Relaxed structures from a DFT study of these cases:
- a Si dangling bond (backed by three Si, a model of the Pb1 centre) with P in place of the Si near the interface of Si4O5N2 on Si(001)
- a Si dangling bond (backed by three Si, a model of the Pb1 centre) near the interface of Si4O5N2 on Si(001)

They can include metastable forms and reference structures, such as a clean host or a free molecule. Learned potentials proposed many of the starting structures, and made any amorphous part.

A periodic cell (H5N22O54PSi153), relaxed in r2SCAN:
235
Lattice="11.5491 0 0 0 11.5491 0 -0.5436 -0.5228 28.8671" pbc="T T T"
Si 5.549 7.383 0.033
O 10.944 7.334 0.19
O 0.417 11.336 0.278
O 3.333 11.274 0.324
Si 10.331 11.431 0.507
Si 9.301 3.872 0.556
O 5.016 6.035 0.648
Si 4.97 11.243 0.622
Si 2.152 3.613 0.71
Si 5.139 3.271 0.866
P 2.294 7.507 0.895
Si 9.55 7.515 1.087
Si 1.864 11.255 1.12
O 6.332 8.165 1.192
Si 9.587 1.803 1.801
Si 1.816 5.651 2.014
Si 9.614 9.625 2.024
Si 5.49 1.431 2.139
Si 5.391 5.225 2.089
Si 5.709 9.502 2.056
Si 1.857 1.776 2.218
Si 9.394 5.529 2.224
Si 1.863 9.205 2.238
Si 7.601 1.698 3.248
Si 11.384 1.825 3.408
Si 11.428 5.542 3.419
Si 7.383 5.584 3.393
Si 7.644 9.618 3.394
Si 3.597 5.495 3.545
Si 3.794 9.342 3.512
Si 11.445 9.423 3.496
Si 3.702 1.638 3.636
Si 7.505 3.624 4.719
Si 7.517 7.574 4.705
Si 11.402 3.675 4.843
Si 11.37 7.474 4.807
Si 11.418 11.404 4.767
Si 7.602 11.455 4.808
Si 3.72 3.601 4.923
Si 3.712 7.443 4.867
Si 3.726 11.254 4.91
Si 9.434 3.665 6.142
Si 9.429 7.497 6.131
Si 1.764 3.631 6.229
Si 5.662 3.623 6.214
Si 1.751 7.495 6.18
Si 5.652 7.513 6.177
Si 1.76 11.351 6.18
Si 5.672 11.374 6.19
Si 9.516 11.396 6.163
Si 9.475 1.748 7.542
Si 5.665 5.584 7.543
Si 9.437 5.59 7.528
Si 1.728 9.433 7.521
Si 5.638 9.442 7.539
Si 9.458 9.444 7.499
Si 1.772 1.702 7.562
Si 5.646 1.712 7.575
Si 1.766 5.583 7.563
Si -0.149 1.722 8.915
Si 3.703 1.715 8.905
Si 7.559 1.711 8.923
Si 3.714 5.597 8.906
Si 7.551 5.591 8.938
Si 11.375 5.591 8.91
Si 3.666 9.46 8.858
Si 7.554 9.454 8.901
Si 11.374 9.451 8.888
Si 3.701 3.64 10.247
Si 3.676 7.563 10.243
Si -0.15 3.644 10.261
Si 7.537 3.638 10.257
Si 7.547 7.546 10.27
Si -0.158 7.55 10.256
Si 3.675 11.346 10.272
Si -0.162 11.352 10.297
Si 7.541 11.352 10.312
Si 1.785 3.625 11.62
Si 9.458 3.604 11.591
Si 5.614 3.652 11.615
Si 1.761 7.53 11.643
Si 5.598 7.629 11.6
Si 9.479 7.575 11.616
Si 1.776 -0.201 11.674
Si 5.579 -0.19 11.652
Si 9.471 -0.187 11.673
Si 9.495 5.577 12.822
Si 5.549 5.664 12.837
Si 1.765 5.556 12.949
Si 1.755 1.727 13.049
Si 5.574 1.73 13.008
Si 9.453 1.731 13.044
Si 1.812 9.434 13.069
Si 5.627 9.495 13.102
Si 9.461 9.464 13.066
Si 7.53 5.744 14.029
Si -0.206 5.413 14.239
Si 3.702 5.646 14.299
Si -0.177 1.687 14.432
Si 7.489 1.702 14.374
Si 3.682 1.79 14.427
Si -0.143 9.396 14.394
Si 3.721 9.437 14.518
Si 7.566 9.599 14.507
Si 7.335 3.836 15.283
Si -0.122 7.339 15.522
Si 7.536 7.521 15.579
Si 3.614 3.784 15.743
Si -0.182 -0.257 15.804
Si 3.74 -0.121 15.81
Si -0.262 3.592 15.829
Si 3.736 7.451 15.863
Si 7.623 -0.036 16.052
Si 9.069 3.841 16.751
Si 5.625 4.426 16.793
Si 9.489 7.063 16.773
Si 5.781 6.779 16.937
Si 1.687 6.857 16.922
Si 1.75 0.164 17.016
H 1.737 1.663 17.029
Si 1.702 4.354 17.058
Si 5.579 -0.057 17.311
N 9.284 5.409 17.422
Si 9.68 -0.052 17.469
O 8.303 2.743 17.785
O 1.366 7.812 18.232
O 5.35 10.098 18.215
O 6.04 3.939 18.346
N 5.649 1.327 18.436
N 9.76 7.622 18.416
O 10.239 1.11 18.524
O 6.274 6.966 18.501
O 9.469 10.227 18.464
Si 6.899 2.585 18.608
O 1.966 3.71 18.556
Si 9.683 5.997 18.955
Si 1.833 -0.059 19.351
Si 9.376 8.928 19.42
O 11.106 5.431 19.487
N 3.547 -0.111 19.623
O 3.397 8.657 19.572
Si 4.409 9.93 19.553
Si 1.788 8.361 19.685
Si 4.531 1.311 19.794
Si 7.119 7.061 19.881
Si 10.855 1.319 20.03
N 1.033 1.481 19.952
Si 1.908 3.035 20.031
N 7.786 8.661 20.015
N 1.165 9.981 20.036
O 7.4 2.311 20.116
N 8.464 5.926 20.133
N 3.473 2.523 20.566
O 1.33 7.098 20.693
O 7.544 -0.309 20.817
Si 0.423 5.695 20.838
O 10.357 9.019 20.767
O 5.392 9.697 20.817
O 10.581 -0.011 20.901
O 10.136 2.497 20.895
H 6.126 6.841 20.935
O 1.308 4.288 20.986
Si 6.996 9.739 21.065
Si 7.038 1.18 21.242
Si -0.116 10.194 21.165
N 5.357 1.16 21.353
Si 8.988 5.643 21.738
H 2.895 0.534 22.1
Si 3.868 1.628 22.071
N 10.721 5.866 22.057
O 8.599 4.154 22.225
Si 9.239 2.675 22.258
O 7.993 1.643 22.464
O 8.076 6.684 22.587
O 7.278 9.262 22.606
O 0.549 10.398 22.644
Si 7.199 7.813 23.318
O 5.615 7.397 23.39
O 3.924 2.095 23.637
O 10.155 2.493 23.569
Si 10.919 6.178 23.744
H 1.225 4.765 23.772
O 10.735 7.764 24.086
Si 0.995 10.926 24.135
N 0.833 5.508 24.336
O 3.198 8.108 24.33
O 2.494 -0.015 24.377
O 9.601 5.556 24.511
O 0.031 0.583 24.589
Si 4.686 7.582 24.696
H 7.171 4.217 24.815
Si 3.562 1.097 24.911
Si 10.502 1.72 24.94
N 7.797 7.797 24.932
N 0.84 9.515 25.086
Si 10.873 8.797 25.338
O 4.905 0.336 25.407
N 7.074 5.064 25.359
Si 8.378 6.179 25.37
O 9.758 9.962 25.423
O 4.591 6.158 25.526
Si 2.155 8.549 25.525
O 9.233 0.993 25.643
N 5.363 8.73 25.776
O -0.474 2.829 25.953
Si 1.325 5.609 25.995
Si 7.041 8.934 26.008
N 7.271 10.646 26.005
O 3.042 2.02 26.136
O 1.781 7.142 26.232
Si 8.907 -0.471 26.256
Si 5.672 5.227 26.285
O 2.458 4.53 26.42
Si 5.923 -0.004 26.641
O 2.921 9.515 26.56
O 10.865 7.976 26.727
N 5.062 3.774 26.893
N -0.033 5.3 27.006
N 8.852 6.268 26.994
Si 3.354 3.337 27.064
Si 4.394 9.216 27.1
O 6.468 1.383 27.287
Si -0.414 3.653 27.341
Si 10.483 6.579 27.466
O 7.418 8.496 27.54
O 6.171 6.235 27.715
N 5.091 10.593 27.85
O 9.222 11.021 27.844
Si 6.042 2.792 28
Si 7.744 6.988 28.053
O 4.175 7.913 28.055
O 0.671 2.897 28.25
O 9.791 3.588 28.199
O 7.369 3.526 28.549
N 3.144 3.001 28.756

A periodic cell (H5N22O54PSi153, charge +1, net moment 1 μB), relaxed in HSE06:
235
Lattice="11.5491 0 0 0 11.5491 0 -0.5436 -0.5228 28.8671" pbc="T T T"
Si 5.612 7.413 0.035
O 10.995 7.323 0.174
O 0.421 11.322 0.298
O 3.343 11.249 0.36
Si 10.335 11.43 0.518
Si 9.313 3.856 0.556
Si 4.984 11.263 0.625
Si 2.161 3.592 0.697
O 4.944 6.176 0.743
Si 5.141 3.32 0.859
P 2.143 7.487 0.936
Si 9.596 7.511 1.077
Si 1.867 11.262 1.125
O 6.42 8.212 1.166
Si 9.593 1.798 1.812
Si 5.773 9.523 2.049
Si 9.636 9.618 2.03
Si 5.494 1.47 2.126
Si 5.389 5.264 2.102
Si 1.78 5.574 2.082
Si 1.859 1.775 2.221
Si 9.396 5.526 2.217
Si 1.835 9.243 2.302
Si 7.604 1.701 3.249
Si 11.384 1.823 3.414
Si 7.39 5.595 3.401
Si 7.676 9.615 3.416
Si 11.394 5.532 3.469
Si 3.842 9.302 3.499
Si 11.422 9.416 3.549
Si 3.71 1.636 3.625
Si 3.61 5.49 3.579
Si 7.503 3.625 4.717
Si 7.525 7.575 4.721
Si 7.608 -0.088 4.811
Si 11.367 7.464 4.843
Si 11.417 11.413 4.786
Si 3.702 3.582 4.933
Si 11.389 3.656 4.869
Si 3.721 7.436 4.896
Si 3.727 11.237 4.879
Si 1.755 3.623 6.246
Si 5.658 3.626 6.209
Si 9.42 3.661 6.156
Si 1.753 7.489 6.198
Si 5.665 7.509 6.195
Si 9.423 7.493 6.158
Si 1.77 11.339 6.175
Si 5.669 11.357 6.177
Si 9.513 11.399 6.176
Si 9.435 5.582 7.543
Si 1.731 9.431 7.529
Si 5.638 9.441 7.547
Si 9.457 9.446 7.51
Si 1.776 1.689 7.566
Si 5.633 1.703 7.56
Si 9.471 1.746 7.554
Si 1.769 5.576 7.577
Si 5.665 5.577 7.552
Si -0.148 1.714 8.916
Si 3.702 1.71 8.908
Si 7.546 1.702 8.917
Si 3.717 5.592 8.915
Si 7.549 5.585 8.947
Si 11.374 5.587 8.918
Si 11.376 9.45 8.893
Si 3.668 9.458 8.864
Si 7.553 9.453 8.908
Si 3.701 3.634 10.249
Si 3.675 7.561 10.246
Si -0.146 3.637 10.261
Si 7.532 3.628 10.254
Si -0.158 7.549 10.258
Si 7.544 7.543 10.272
Si -0.162 11.348 10.301
Si 3.674 11.344 10.276
Si 7.535 11.351 10.315
Si 1.785 3.623 11.62
Si 5.614 3.645 11.614
Si 9.457 3.597 11.584
Si 1.759 7.529 11.643
Si 5.596 7.628 11.601
Si 9.478 7.574 11.615
Si 1.775 -0.202 11.676
Si 5.577 -0.193 11.656
Si 9.468 -0.188 11.671
Si 9.495 5.573 12.811
Si 5.547 5.659 12.828
Si 1.764 5.555 12.945
Si 1.754 1.727 13.047
Si 5.572 1.728 13.007
Si 9.452 1.73 13.04
Si 1.81 9.432 13.069
Si 5.624 9.492 13.103
Si 9.457 9.463 13.064
Si 7.528 5.742 14.013
Si -0.208 5.413 14.231
Si 3.703 5.642 14.289
Si -0.178 1.689 14.426
Si 7.489 1.7 14.368
Si 3.681 1.788 14.423
Si -0.147 9.395 14.39
Si 3.719 9.433 14.515
Si 7.563 9.599 14.505
Si 7.335 3.837 15.27
Si -0.125 7.337 15.517
Si 7.535 7.513 15.562
Si 3.613 3.784 15.731
Si -0.185 -0.253 15.794
Si 3.734 -0.122 15.802
Si -0.266 3.597 15.819
Si 3.74 7.443 15.849
Si 7.617 -0.034 16.046
Si 9.064 3.843 16.742
Si 5.625 4.426 16.776
Si 9.482 7.054 16.762
Si 5.785 6.776 16.927
Si 1.692 6.853 16.907
Si 1.745 0.18 17.002
H 1.731 1.68 16.99
Si 1.701 4.354 17.043
Si 5.569 -0.051 17.307
N 9.282 5.407 17.418
Si 9.677 -0.049 17.46
O 8.29 2.738 17.76
O 1.389 7.804 18.219
O 5.341 10.109 18.21
O 6.033 3.934 18.324
N 5.638 1.333 18.423
N 9.74 7.624 18.399
O 9.464 10.226 18.441
O 10.234 1.106 18.52
O 1.959 3.714 18.54
O 6.282 6.971 18.486
Si 6.892 2.584 18.591
Si 9.674 6.005 18.949
Si 1.832 -0.049 19.338
Si 9.373 8.935 19.404
O 11.095 5.446 19.484
Si 4.406 9.942 19.549
N 3.543 -0.101 19.612
O 3.401 8.667 19.571
Si 1.796 8.364 19.671
Si 4.525 1.321 19.781
N 1.03 1.488 19.936
Si 7.12 7.075 19.869
Si 10.855 1.315 20.021
Si 1.902 3.043 20.016
N 7.786 8.674 20.009
N 1.172 9.986 20.017
O 7.395 2.308 20.096
N 8.461 5.942 20.133
N 3.465 2.529 20.555
O 1.329 7.107 20.68
O 10.364 9.024 20.741
O 7.538 -0.303 20.833
Si 0.422 5.707 20.824
O 5.391 9.709 20.808
O 10.595 -0.013 20.892
O 10.135 2.482 20.898
H 6.125 6.861 20.925
O 1.303 4.3 20.968
Si 6.991 9.745 21.061
Si -0.107 10.192 21.146
Si 7.028 1.19 21.23
N 5.349 1.174 21.336
Si 8.989 5.65 21.73
N 10.722 5.883 22.049
H 2.89 0.539 22.092
Si 3.862 1.634 22.055
O 8.62 4.159 22.216
Si 9.233 2.673 22.252
O 7.972 1.664 22.454
O 8.071 6.673 22.599
O 7.266 9.253 22.599
O 0.553 10.389 22.632
Si 7.191 7.809 23.309
O 5.609 7.396 23.401
O 3.928 2.09 23.627
O 10.132 2.475 23.575
H 1.267 4.831 23.727
Si 10.916 6.189 23.732
O 10.726 7.77 24.087
Si 0.994 10.921 24.118
N 0.827 5.515 24.327
O 3.201 8.102 24.345
O 2.485 -0.007 24.373
O 9.608 5.567 24.514
O 0.021 0.565 24.581
Si 4.689 7.585 24.706
H 7.189 4.212 24.834
Si 3.565 1.095 24.895
Si 10.494 1.701 24.935
N 7.783 7.799 24.931
N 0.845 9.511 25.079
Si 10.878 8.795 25.335
O 4.897 0.322 25.403
N 7.084 5.065 25.366
Si 8.38 6.191 25.357
O 4.605 6.166 25.547
Si 2.152 8.539 25.529
O 9.755 9.944 25.456
O 9.237 0.976 25.659
N 5.356 8.725 25.801
O -0.483 2.806 25.957
Si 1.328 5.602 25.974
Si 7.035 8.933 26.011
N 7.268 10.642 26.023
O 3.067 2.022 26.132
O 1.786 7.13 26.24
Si 5.683 5.226 26.281
Si 8.906 11.068 26.273
O 2.464 4.526 26.399
Si 5.911 -0.009 26.635
O 2.909 9.492 26.584
O 10.887 7.961 26.72
N 5.07 3.784 26.901
Si 3.362 3.343 27.046
N -0.021 5.285 26.999
N 8.861 6.272 26.987
Si 4.384 9.213 27.118
O 6.438 1.378 27.292
Si -0.412 3.639 27.332
Si 10.492 6.564 27.439
O 7.419 8.49 27.541
O 6.19 6.224 27.75
N 5.08 10.595 27.855
O 9.221 11.014 27.864
Si 6.045 2.792 27.997
Si 7.77 6.995 28.052
O 4.174 7.931 28.114
O 9.807 3.595 28.213
O 0.669 2.892 28.254
O 7.383 3.494 28.555
N 3.148 3.034 28.748

A periodic cell (H5N22O54PSi153), relaxed in HSE06:
235
Lattice="11.5491 0 0 0 11.5491 0 -0.5436 -0.5228 28.8671" pbc="T T T"
O 10.905 7.295 0.156
O 0.395 11.341 0.326
O 3.309 11.329 0.339
Si 10.302 11.409 0.517
Si 9.301 3.828 0.566
O 4.988 6.039 0.617
Si 4.947 11.254 0.64
Si 2.2 3.598 0.671
Si 4.432 7.551 0.69
Si 5.173 3.296 0.828
P 2.202 7.57 0.908
Si 9.472 7.443 1
Si 1.851 11.327 1.129
Si 9.573 1.783 1.822
O 5.419 8.065 1.874
Si 5.435 5.257 2.035
Si 9.565 9.566 1.969
Si 5.487 1.468 2.138
Si 1.875 5.602 2.055
Si 1.848 1.827 2.237
Si 9.401 5.51 2.222
Si 1.874 9.332 2.329
Si 5.518 9.657 2.303
Si 7.589 1.714 3.262
Si 11.367 1.854 3.414
Si 7.393 5.601 3.392
Si 11.436 5.576 3.414
Si 7.618 9.629 3.381
Si 11.384 9.421 3.482
Si 3.702 1.722 3.639
Si 3.675 5.559 3.565
Si 3.687 9.561 3.758
Si 7.499 3.648 4.722
Si 7.504 7.595 4.7
Si 7.583 -0.082 4.806
Si 11.401 3.709 4.845
Si 11.367 7.493 4.818
Si 11.39 11.426 4.758
Si 3.712 3.67 4.939
Si 3.711 7.517 4.903
Si 3.636 11.448 5.058
Si 9.427 3.704 6.142
Si 9.413 7.526 6.132
Si 1.752 3.678 6.243
Si 5.662 3.662 6.224
Si 1.742 7.53 6.199
Si 5.657 7.552 6.196
Si 5.663 11.416 6.215
Si 9.492 11.424 6.165
Si 1.667 11.432 6.259
Si 9.469 1.784 7.542
Si 9.427 5.623 7.534
Si 1.713 9.473 7.539
Si 9.451 9.473 7.502
Si 1.726 1.777 7.616
Si 5.638 1.755 7.592
Si 1.751 5.623 7.584
Si 5.659 5.619 7.556
Si 5.629 9.479 7.555
Si 3.688 1.748 8.916
Si 7.555 1.75 8.93
Si 3.706 5.629 8.916
Si 7.545 5.626 8.947
Si 11.358 5.628 8.925
Si 3.656 9.493 8.869
Si 7.55 9.489 8.909
Si 11.36 9.483 8.902
Si 11.364 1.776 8.953
Si -0.172 -0.163 10.309
Si 3.666 -0.171 10.282
Si 7.537 -0.161 10.317
Si -0.172 3.692 10.29
Si 3.692 3.672 10.256
Si 7.533 3.674 10.265
Si -0.17 7.585 10.269
Si 3.666 7.595 10.251
Si 7.541 7.58 10.276
Si 9.442 3.642 11.614
Si 1.776 3.657 11.628
Si 5.608 3.679 11.618
Si 1.752 7.559 11.65
Si 9.469 7.607 11.627
Si 5.59 7.66 11.603
Si 1.768 -0.172 11.683
Si 5.574 -0.161 11.656
Si 9.463 -0.156 11.684
Si 9.487 5.613 12.835
Si 5.543 5.691 12.833
Si 5.57 1.757 13.011
Si 1.76 5.586 12.955
Si 1.75 1.756 13.053
Si 9.448 1.761 13.053
Si 1.806 9.461 13.076
Si 5.622 9.522 13.106
Si 9.453 9.493 13.075
Si 7.519 5.774 14.029
Si -0.208 5.44 14.243
Si 3.702 5.669 14.296
Si -0.179 1.713 14.436
Si 7.485 1.724 14.377
Si 3.679 1.812 14.429
Si -0.149 9.42 14.399
Si 3.717 9.457 14.52
Si 7.559 9.625 14.513
Si 7.334 3.862 15.276
Si -0.123 7.362 15.528
Si 7.533 7.541 15.578
Si 3.615 3.808 15.736
Si -0.184 -0.231 15.805
Si 3.733 -0.101 15.809
Si -0.262 3.619 15.829
Si 3.743 7.466 15.86
Si 7.618 -0.012 16.055
Si 9.066 3.861 16.745
Si 5.627 4.445 16.786
Si 9.485 7.074 16.771
Si 5.789 6.795 16.942
Si 1.695 6.874 16.917
Si 1.747 0.191 17.016
H 1.732 1.69 17.008
Si 1.707 4.37 17.056
Si 5.571 -0.036 17.311
N 9.287 5.425 17.419
Si 9.679 -0.036 17.474
O 8.293 2.754 17.761
O 1.395 7.832 18.224
O 5.352 10.12 18.209
O 6.038 3.947 18.331
N 5.64 1.348 18.424
N 9.754 7.636 18.406
O 9.466 10.233 18.446
O 10.237 1.114 18.537
O 1.978 3.713 18.544
O 6.294 6.977 18.498
Si 6.896 2.595 18.595
Si 9.69 6.014 18.953
Si 1.841 -0.046 19.353
Si 9.38 8.942 19.414
O 11.119 5.457 19.47
N 3.555 -0.096 19.61
O 3.416 8.675 19.569
Si 4.423 9.95 19.554
Si 1.811 8.374 19.681
Si 4.534 1.328 19.789
N 1.041 1.493 19.942
Si 7.136 7.073 19.883
Si 10.866 1.319 20.038
Si 1.917 3.045 20.024
N 7.796 8.675 20.015
N 1.187 9.992 20.038
O 7.403 2.308 20.094
N 8.48 5.939 20.134
N 3.475 2.526 20.57
O 1.351 7.109 20.676
O 10.376 9.029 20.743
O 7.553 -0.301 20.832
Si 0.437 5.713 20.82
O 5.408 9.716 20.811
O 10.615 -0.012 20.907
O 10.146 2.484 20.91
H 6.133 6.851 20.929
O 1.318 4.305 20.963
Si 7.009 9.745 21.078
Si 7.041 1.19 21.232
Si -0.095 10.189 21.17
N 5.362 1.17 21.334
Si 9.008 5.657 21.741
N 10.745 5.886 22.038
H 2.9 0.518 22.082
Si 3.874 1.611 22.069
O 8.637 4.161 22.219
Si 9.248 2.673 22.271
O 7.979 1.67 22.454
O 8.074 6.688 22.572
O 7.297 9.26 22.607
O 0.549 10.36 22.658
Si 7.206 7.813 23.331
O 5.618 7.435 23.391
O 3.953 2.038 23.641
O 10.149 2.443 23.582
H 1.308 4.826 23.727
Si 10.947 6.18 23.729
O 10.768 7.762 24.074
Si 1.001 10.885 24.152
N 0.848 5.493 24.33
O 2.498 -0.052 24.363
H 7.062 4.381 24.367
O 3.212 8.075 24.365
O 9.632 5.551 24.462
O 0.03 0.537 24.605
Si 4.693 7.507 24.717
Si 3.574 1.042 24.913
Si 10.481 1.659 24.95
N 7.806 7.754 24.935
N 0.868 9.482 25.12
N 7.103 4.958 25.193
Si 8.372 6.098 25.325
Si 10.893 8.761 25.349
O 4.894 0.262 25.435
O 4.6 6.022 25.394
O 9.772 9.913 25.456
O 9.208 0.917 25.625
Si 2.18 8.501 25.564
N 5.354 8.604 25.867
O 11.028 2.758 25.988
Si 1.338 5.564 25.986
N 7.256 10.552 26.046
O 3.03 1.968 26.121
Si 7.036 8.83 26.06
Si 5.73 5.148 26.193
O 1.805 7.086 26.263
Si 8.888 11.014 26.265
O 2.464 4.477 26.402
Si 5.91 -0.086 26.668
O 10.883 7.913 26.717
O 2.941 9.406 26.65
N 5.091 3.676 26.808
N 8.86 6.172 26.947
Si 3.394 3.295 27.014
N -0.018 5.254 27.003
Si 4.417 9.104 27.203
O 6.459 1.295 27.314
Si -0.41 3.615 27.346
Si 10.453 6.518 27.425
O 6.281 6.027 27.457
O 7.436 8.379 27.572
Si 6.059 2.749 27.942
N 5.088 10.533 27.899
O 9.219 11.006 27.856
Si 7.62 6.796 27.958
O 0.692 2.874 28.249
O 9.844 3.572 28.275
O 4.266 7.923 28.282
O 7.405 3.424 28.524
N 3.176 2.983 28.724

A periodic cell (H5N22O54PSi153, charge +2), relaxed in HSE06:
235
Lattice="11.5491 0 0 0 11.5491 0 -0.5436 -0.5228 28.8671" pbc="T T T"
Si 5.641 7.397 0.008
O 11.07 7.343 0.175
O 0.424 11.38 0.306
O 3.333 11.273 0.39
Si 9.322 3.874 0.524
Si 10.328 11.47 0.512
Si 4.985 11.265 0.613
Si 2.196 3.746 0.696
O 4.98 6.17 0.746
Si 5.146 3.32 0.844
Si 9.653 7.526 1.052
O 6.471 8.214 1.113
Si 1.867 11.462 1.117
P 2.565 7.824 1.508
Si 9.579 1.825 1.799
Si 5.799 9.496 2.001
Si 9.61 9.637 2.001
Si 5.493 1.466 2.111
Si 5.432 5.25 2.097
Si 1.848 1.938 2.231
Si 9.432 5.542 2.189
Si 1.858 5.706 2.18
Si 1.598 9.531 2.405
Si 7.595 1.7 3.24
Si 3.864 9.02 3.342
Si 11.358 1.864 3.409
Si 7.427 5.586 3.388
Si 7.667 9.597 3.409
Si 11.407 5.569 3.47
Si 3.696 1.583 3.598
Si 3.68 5.402 3.632
Si 11.255 9.469 3.669
Si 7.505 3.617 4.711
Si 7.526 7.558 4.717
Si 11.338 -0.065 4.831
Si 3.607 11.125 4.771
Si 7.57 11.448 4.791
Si 11.385 3.684 4.872
Si 3.724 7.337 4.944
Si 11.344 7.463 4.877
Si 3.709 3.493 4.963
Si 5.595 11.275 6.098
Si 1.748 3.603 6.247
Si 5.667 3.591 6.214
Si 9.41 3.666 6.16
Si 1.739 7.473 6.212
Si 5.678 7.484 6.21
Si 9.4 7.489 6.183
Si 1.718 11.307 6.162
Si 9.442 11.418 6.207
Si 5.588 1.642 7.518
Si 1.711 9.415 7.537
Si 5.619 9.418 7.545
Si 9.435 9.448 7.52
Si 1.76 1.667 7.559
Si 9.437 1.758 7.571
Si 5.655 5.545 7.558
Si 1.758 5.554 7.584
Si 9.416 5.574 7.558
Si -0.168 1.689 8.913
Si 3.684 1.686 8.9
Si 7.501 1.669 8.905
Si 3.706 5.576 8.918
Si 11.361 5.57 8.923
Si 3.652 9.443 8.865
Si 7.532 9.446 8.912
Si 11.355 9.435 8.899
Si 7.53 5.566 8.957
Si 3.687 3.614 10.245
Si 7.496 3.601 10.248
Si 3.66 7.545 10.248
Si -0.159 3.616 10.258
Si -0.173 7.532 10.261
Si 7.523 7.531 10.272
Si -0.176 11.332 10.307
Si 3.661 11.328 10.278
Si 7.519 11.336 10.322
Si 1.771 3.604 11.618
Si 5.592 3.63 11.619
Si 9.435 3.568 11.571
Si 1.745 7.516 11.645
Si 5.579 7.618 11.604
Si 9.46 7.559 11.613
Si 5.561 -0.206 11.66
Si 9.455 -0.204 11.675
Si 1.762 11.333 11.679
Si 5.53 5.646 12.827
Si 9.476 5.551 12.799
Si 1.752 5.539 12.942
Si 1.744 1.712 13.049
Si 5.559 1.714 13.012
Si 9.44 1.714 13.042
Si 1.799 9.419 13.072
Si 9.444 9.446 13.066
Si 5.612 9.48 13.107
Si 7.514 5.728 14.009
Si -0.224 5.396 14.221
Si 3.689 5.63 14.289
Si -0.188 1.677 14.426
Si 7.479 1.687 14.369
Si 3.67 1.776 14.426
Si -0.158 9.383 14.39
Si 3.708 9.423 14.519
Si 7.552 9.588 14.507
Si 7.326 3.826 15.269
Si -0.135 7.32 15.509
Si 7.526 7.499 15.558
Si 3.605 3.773 15.732
Si -0.19 -0.265 15.795
Si 3.729 -0.132 15.805
Si -0.274 3.586 15.816
Si 3.732 7.431 15.849
Si 7.613 -0.043 16.048
Si 9.058 3.833 16.74
Si 5.618 4.415 16.777
Si 9.475 7.044 16.759
Si 1.683 6.842 16.904
Si 5.778 6.765 16.928
Si 1.741 0.173 17.002
H 1.722 1.673 16.98
Si 1.694 4.345 17.041
Si 5.567 -0.058 17.309
N 9.276 5.398 17.415
Si 9.675 -0.053 17.463
O 8.286 2.727 17.755
O 1.384 7.801 18.21
O 5.341 10.101 18.207
O 6.031 3.926 18.322
N 5.639 1.325 18.424
N 9.737 7.617 18.393
O 9.464 10.219 18.44
O 10.232 1.102 18.521
O 1.954 3.704 18.536
O 6.28 6.963 18.485
Si 6.891 2.577 18.592
Si 9.672 5.998 18.944
Si 1.833 -0.054 19.337
Si 9.374 8.927 19.401
O 11.095 5.439 19.476
Si 4.406 9.935 19.547
N 3.544 -0.106 19.613
O 3.402 8.66 19.563
Si 1.797 8.359 19.662
Si 4.527 1.314 19.782
N 1.032 1.481 19.935
Si 7.119 7.071 19.866
Si 10.857 1.309 20.023
Si 1.903 3.037 20.014
N 7.787 8.669 20.006
N 1.172 9.979 20.01
O 7.398 2.307 20.096
N 8.462 5.938 20.131
N 3.467 2.526 20.552
O 1.333 7.101 20.67
O 10.367 9.015 20.736
O 7.54 -0.303 20.829
Si 0.427 5.703 20.812
O 5.393 9.704 20.807
O 10.596 -0.021 20.892
O 10.142 2.476 20.905
H 6.128 6.856 20.927
O 1.307 4.297 20.963
Si 6.994 9.744 21.055
Si -0.105 10.184 21.139
Si 7.032 1.189 21.23
N 5.352 1.173 21.338
Si 8.997 5.647 21.725
N 10.73 5.886 22.041
H 2.893 0.545 22.099
Si 3.866 1.639 22.054
O 8.627 4.16 22.221
Si 9.24 2.672 22.256
O 7.979 1.662 22.456
O 8.086 6.669 22.606
O 7.275 9.255 22.595
O 0.565 10.382 22.624
Si 7.206 7.812 23.302
O 5.625 7.393 23.397
O 3.937 2.097 23.629
O 10.135 2.49 23.587
H 1.338 4.915 23.689
Si 10.932 6.203 23.717
O 10.73 7.784 24.079
Si 1.007 10.923 24.104
N 0.85 5.542 24.313
O 2.495 -0.003 24.375
O 3.211 8.096 24.353
O 9.64 5.574 24.518
O 0.028 0.563 24.566
Si 4.704 7.584 24.699
H 7.189 4.261 24.752
Si 3.573 1.101 24.891
Si 10.518 1.707 24.933
N 7.801 7.806 24.927
N 0.86 9.517 25.075
Si 10.89 8.81 25.323
O 4.903 0.328 25.41
N 7.123 5.062 25.366
Si 8.408 6.2 25.35
O 4.63 6.165 25.541
Si 2.163 8.545 25.532
O 9.766 9.958 25.451
O 9.26 0.994 25.674
N 5.372 8.729 25.791
O -0.418 2.79 25.965
Si 1.344 5.619 25.957
Si 7.052 8.939 26
N 7.279 10.65 26.021
O 3.079 2.026 26.137
Si 8.917 -0.467 26.264
Si 5.715 5.225 26.264
O 1.804 7.14 26.265
O 2.478 4.542 26.39
Si 5.92 -0.008 26.632
O 2.921 9.496 26.59
O 10.905 7.988 26.717
N 5.089 3.788 26.888
Si 3.38 3.36 27.024
N -0.009 5.305 26.979
N 8.889 6.29 26.985
Si 4.399 9.203 27.106
O 6.453 1.373 27.302
Si -0.41 3.665 27.312
Si 10.52 6.59 27.431
O 7.428 8.5 27.537
O 6.224 6.216 27.738
N 5.083 10.588 27.856
O 9.226 11.019 27.861
Si 6.052 2.793 27.983
Si 7.798 7.01 28.043
O 9.778 3.583 28.146
O 4.189 7.906 28.088
O 0.651 2.995 28.318
O 7.367 3.513 28.571
N 3.159 3.082 28.739
